Relaxed surfaces of Sr2Pd3Sb2As (Immm)

Miller indices refer to the conventional cell with roughly a = 4.5 Å, b = 4.6 Å, c = 37.4 Å. A slab's termination, or an adsorbate's site, needn't be the most stable one. Unless it was free, the lattice is the bulk crystal's, which may come from another functional.

A (001) slab (4 As, 12 Pd, 8 Sb and 8 Sr atoms), relaxed in RPBE with the first 18 atoms held:
32
Lattice="4.6099 0 0 0 9.2312 0 0 0 32.7809" pbc="T T F"
Sr 0 0 11.919
Sr 0 4.616 11.919
As 2.305 2.308 13.301
As 2.305 6.923 13.301
Pd 2.305 0 14.265
Pd 2.305 4.616 14.265
Sr 0 2.308 15.767
Sr 0 6.923 15.767
Sb 2.305 0 16.949
Sb 2.305 4.616 16.949
Pd 0 0 18.5
Pd 2.305 2.308 18.5
Pd 0 4.616 18.5
Pd 2.305 6.923 18.5
Sb 2.305 0 20.051
Sb 2.305 4.616 20.051
Sr 0 2.308 21.232
Sr 0 6.923 21.232
Sb 4.148 4.188 7.778
Sb 0.462 8.803 7.778
Pd 0.394 1.936 9.029
Pd 4.216 6.552 9.029
Pd 2.783 0.01 9.082
Pd 1.827 4.625 9.082
Sb 2.64 2.367 10.308
Sb 1.97 6.982 10.308
Pd 2.306 0 22.711
Pd 2.304 4.615 22.711
As 2.305 2.308 23.924
As 2.305 6.924 23.924
Sr 0.001 0.001 24.705
Sr 4.609 4.616 24.705

A (001) slab with OH added as an adsorbate (8 As, 1 H, 1 O, 24 Pd, 16 Sb and 16 Sr atoms), relaxed in RPBE with the first 52 atoms held:
66
Lattice="9.2198 0 0 0 9.2312 0 0 0 32.7809" pbc="T T F"
Sb 4.148 4.188 6.528
Sb 8.758 4.188 6.528
Sb 0.462 8.803 6.528
Sb 5.072 8.803 6.528
Pd 2.783 0.01 7.832
Pd 7.393 0.01 7.832
Pd 0.394 1.936 7.779
Pd 5.004 1.936 7.779
Pd 1.827 4.625 7.832
Pd 6.436 4.625 7.832
Pd 4.216 6.552 7.779
Pd 8.826 6.552 7.779
Sb 2.64 2.367 9.058
Sb 7.249 2.367 9.058
Sb 1.97 6.982 9.058
Sb 6.58 6.982 9.058
Sr 0 0 10.669
Sr 4.61 0 10.669
Sr 0 4.616 10.669
Sr 4.61 4.616 10.669
As 2.305 2.308 12.051
As 6.915 2.308 12.051
As 2.305 6.923 12.051
As 6.915 6.923 12.051
Pd 2.305 0 13.015
Pd 6.915 0 13.015
Pd 2.305 4.616 13.015
Pd 6.915 4.616 13.015
Sr 0 2.308 14.517
Sr 4.61 2.308 14.517
Sr 0 6.923 14.517
Sr 4.61 6.923 14.517
Sb 2.305 0 15.699
Sb 6.915 0 15.699
Sb 2.305 4.616 15.699
Sb 6.915 4.616 15.699
Pd 0 0 17.25
Pd 4.61 0 17.25
Pd 2.305 2.308 17.25
Pd 6.915 2.308 17.25
Pd 0 4.616 17.25
Pd 4.61 4.616 17.25
Pd 2.305 6.923 17.25
Pd 6.915 6.923 17.25
Sb 2.305 0 18.801
Sb 6.915 0 18.801
Sb 2.305 4.616 18.801
Sb 6.915 4.616 18.801
Sr 0 2.308 19.982
Sr 4.61 2.308 19.982
Sr 0 6.923 19.982
Sr 4.61 6.923 19.982
Pd 2.258 4.659 21.458
Pd 6.963 4.659 21.461
Pd 2.26 9.196 21.458
Pd 6.964 9.197 21.461
As 2.365 2.312 22.453
As 6.84 2.312 22.454
As 2.304 6.927 22.625
As 6.93 6.927 22.636
Sr 4.61 4.67 23.369
Sr 4.611 9.183 23.371
Sr 0.011 0.393 23.72
Sr 0.009 4.215 23.72
O 0.023 2.303 25.29
H 8.722 2.302 26.107

A (001) slab with OH added as an adsorbate (8 As, 1 H, 1 O, 24 Pd, 16 Sb and 16 Sr atoms), relaxed in RPBE with the first 52 atoms held:
66
Lattice="9.2198 0 0 0 9.2312 0 0 0 32.7809" pbc="T T F"
Sb 4.148 4.188 6.528
Sb 8.758 4.188 6.528
Sb 0.462 8.803 6.528
Sb 5.072 8.803 6.528
Pd 2.783 0.01 7.832
Pd 7.393 0.01 7.832
Pd 0.394 1.936 7.779
Pd 5.004 1.936 7.779
Pd 1.827 4.625 7.832
Pd 6.436 4.625 7.832
Pd 4.216 6.552 7.779
Pd 8.826 6.552 7.779
Sb 2.64 2.367 9.058
Sb 7.249 2.367 9.058
Sb 1.97 6.982 9.058
Sb 6.58 6.982 9.058
Sr 0 0 10.669
Sr 4.61 0 10.669
Sr 0 4.616 10.669
Sr 4.61 4.616 10.669
As 2.305 2.308 12.051
As 6.915 2.308 12.051
As 2.305 6.923 12.051
As 6.915 6.923 12.051
Pd 2.305 0 13.015
Pd 6.915 0 13.015
Pd 2.305 4.616 13.015
Pd 6.915 4.616 13.015
Sr 0 2.308 14.517
Sr 4.61 2.308 14.517
Sr 0 6.923 14.517
Sr 4.61 6.923 14.517
Sb 2.305 0 15.699
Sb 6.915 0 15.699
Sb 2.305 4.616 15.699
Sb 6.915 4.616 15.699
Pd 0 0 17.25
Pd 4.61 0 17.25
Pd 2.305 2.308 17.25
Pd 6.915 2.308 17.25
Pd 0 4.616 17.25
Pd 4.61 4.616 17.25
Pd 2.305 6.923 17.25
Pd 6.915 6.923 17.25
Sb 2.305 0 18.801
Sb 6.915 0 18.801
Sb 2.305 4.616 18.801
Sb 6.915 4.616 18.801
Sr 0 2.308 19.982
Sr 4.61 2.308 19.982
Sr 0 6.923 19.982
Sr 4.61 6.923 19.982
Pd 2.303 4.619 21.439
Pd 6.916 4.619 21.439
Pd 2.286 0.003 21.464
Pd 6.933 0.003 21.466
As 2.32 2.321 22.559
As 6.896 2.321 22.559
As 2.322 6.916 22.56
As 6.898 6.916 22.561
Sr 4.609 0.002 23.423
Sr 4.608 4.618 23.421
Sr 9.219 4.614 23.45
Sr 9.218 0 23.807
O 0.002 0.011 26.009
H 0.002 0.009 26.973

A (001) slab (8 As, 24 Pd, 16 Sb and 16 Sr atoms), relaxed in RPBE with the first 52 atoms held:
64
Lattice="9.2198 0 0 0 9.2312 0 0 0 32.7809" pbc="T T F"
Sb 4.148 4.188 6.528
Sb 8.758 4.188 6.528
Sb 0.462 8.803 6.528
Sb 5.072 8.803 6.528
Pd 2.783 0.01 7.832
Pd 7.393 0.01 7.832
Pd 0.394 1.936 7.779
Pd 5.004 1.936 7.779
Pd 1.827 4.625 7.832
Pd 6.436 4.625 7.832
Pd 4.216 6.552 7.779
Pd 8.826 6.552 7.779
Sb 2.64 2.367 9.058
Sb 7.249 2.367 9.058
Sb 1.97 6.982 9.058
Sb 6.58 6.982 9.058
Sr 0 0 10.669
Sr 4.61 0 10.669
Sr 0 4.616 10.669
Sr 4.61 4.616 10.669
As 2.305 2.308 12.051
As 6.915 2.308 12.051
As 2.305 6.923 12.051
As 6.915 6.923 12.051
Pd 2.305 0 13.015
Pd 6.915 0 13.015
Pd 2.305 4.616 13.015
Pd 6.915 4.616 13.015
Sr 0 2.308 14.517
Sr 4.61 2.308 14.517
Sr 0 6.923 14.517
Sr 4.61 6.923 14.517
Sb 2.305 0 15.699
Sb 6.915 0 15.699
Sb 2.305 4.616 15.699
Sb 6.915 4.616 15.699
Pd 0 0 17.25
Pd 4.61 0 17.25
Pd 2.305 2.308 17.25
Pd 6.915 2.308 17.25
Pd 0 4.616 17.25
Pd 4.61 4.616 17.25
Pd 2.305 6.923 17.25
Pd 6.915 6.923 17.25
Sb 2.305 0 18.801
Sb 6.915 0 18.801
Sb 2.305 4.616 18.801
Sb 6.915 4.616 18.801
Sr 0 2.308 19.982
Sr 4.61 2.308 19.982
Sr 0 6.923 19.982
Sr 4.61 6.923 19.982
Pd 2.311 0.002 21.454
Pd 2.323 4.625 21.454
Pd 6.935 4.622 21.453
Pd 6.923 9.229 21.453
As 2.314 2.314 22.662
As 6.928 2.31 22.66
As 2.312 6.93 22.668
As 6.935 6.925 22.668
Sr 0.009 0.002 23.465
Sr 0.021 4.621 23.465
Sr 4.631 4.623 23.456
Sr 4.619 9.228 23.456
